Relaxed structures: monolayer WSSe (S side down) on Y(0001)

The learned potential PET-MAD placed the sheet on the contact. DFT then relaxed the sheet and the contact's outer planes.

The sheet on a slab of the contact (S9Se9W9Y28), relaxed in r2SCAN+rVV10:
55
Lattice="9.699 0 0 -4.8495 8.3996 0 0 0 28.0773" pbc="T T F"
Y 5.542 0.8 6.941
Y -0.693 2 6.941
Y 2.771 3.2 6.941
Y 6.235 4.4 6.941
Y 0 5.6 6.941
Y 3.464 6.8 6.941
Y -2.771 8 6.941
Y 0 0 9.741
Y 3.464 1.2 9.741
Y 6.928 2.4 9.741
Y 0.693 3.6 9.741
Y 4.157 4.8 9.741
Y -2.078 6 9.741
Y 1.386 7.2 9.741
Y 5.542 0.8 12.605
Y -0.693 2 12.605
Y 2.771 3.2 12.605
Y 6.235 4.4 12.605
Y 0 5.6 12.605
Y 3.464 6.8 12.605
Y -2.771 8 12.605
Y 0.69 3.602 15.22
Y 0.211 0.031 15.412
Y 4.034 4.965 15.407
Y -2.154 5.818 15.41
Y 7.098 2.087 15.543
Y 3.666 1.503 15.553
Y 1.039 7.218 15.554
S 5.564 0.806 17.634
S 7.21 3.768 17.627
S 2.449 6.302 17.643
S 2.18 0.755 17.656
S 5.561 6.407 17.718
S 8.753 0.837 17.786
S 3.94 3.567 17.785
S -0.863 6.418 17.781
S 0.71 3.609 17.904
W 3.793 1.632 19.28
W 7.159 1.953 19.284
W 5.674 4.486 19.329
W 0.892 7.254 19.279
W 3.849 7.274 19.326
W -2.529 7.445 19.327
W 0.779 1.686 19.366
W -1.006 4.494 19.367
W 2.34 4.638 19.365
Se 5.565 0.805 20.892
Se 8.729 0.826 20.979
Se 3.96 3.547 20.98
Se -0.856 6.446 20.979
Se 5.561 6.405 20.994
Se 2.315 0.787 21.12
Se 0.711 3.608 21.058
Se 7.166 3.63 21.146
Se 2.352 6.405 21.129

The sheet on a slab of the contact (S9Se9W9Y35), relaxed in r2SCAN+rVV10:
62
Lattice="9.699 0 0 -4.8495 8.3996 0 0 0 30.9202" pbc="T T F"
Y 0 0 6.956
Y 3.464 1.2 6.956
Y 6.928 2.4 6.956
Y 0.693 3.6 6.956
Y 4.157 4.8 6.956
Y -2.078 6 6.956
Y 1.386 7.2 6.956
Y 5.542 0.8 9.742
Y -0.693 2 9.742
Y 2.771 3.2 9.742
Y 6.235 4.4 9.742
Y 0 5.6 9.742
Y 3.464 6.8 9.742
Y -2.771 8 9.742
Y 0 0 12.613
Y 3.464 1.2 12.613
Y 6.928 2.4 12.613
Y 0.693 3.6 12.613
Y 4.157 4.8 12.613
Y -2.078 6 12.613
Y 1.386 7.2 12.613
Y 5.542 0.8 15.461
Y -0.693 2 15.461
Y 2.771 3.2 15.461
Y 6.235 4.4 15.461
Y 0 5.6 15.461
Y 3.464 6.8 15.461
Y -2.771 8 15.461
Y 3.462 1.201 18.068
Y 6.814 2.549 18.257
Y 0.618 3.427 18.258
Y -1.893 6.022 18.257
Y 3.814 4.818 18.396
Y 1.57 7.485 18.397
Y 5.003 8.094 18.396
S 0.264 1.36 20.494
S 5.202 3.891 20.495
S 0.077 6.748 20.5
S 3.464 6.799 20.484
S 6.693 1.156 20.641
S -1.386 3.999 20.573
S 1.888 4.018 20.641
S -3.04 6.825 20.642
S 3.463 1.2 20.753
W 3.649 4.847 22.133
W 1.684 7.617 22.133
W 5.061 7.937 22.134
W 1.76 2.096 22.22
W 8.422 2.087 22.182
W 5.092 2.227 22.219
W 6.603 4.862 22.181
W 0.216 5.045 22.181
W -1.314 7.677 22.219
Se 3.464 6.799 23.745
Se 6.713 1.134 23.832
Se 1.896 4.046 23.832
Se -3.069 6.817 23.831
Se 3.464 1.2 23.914
Se -1.386 3.999 23.853
Se 0.223 1.224 23.988
Se 5.105 3.994 23.986
Se 0.213 6.78 23.983
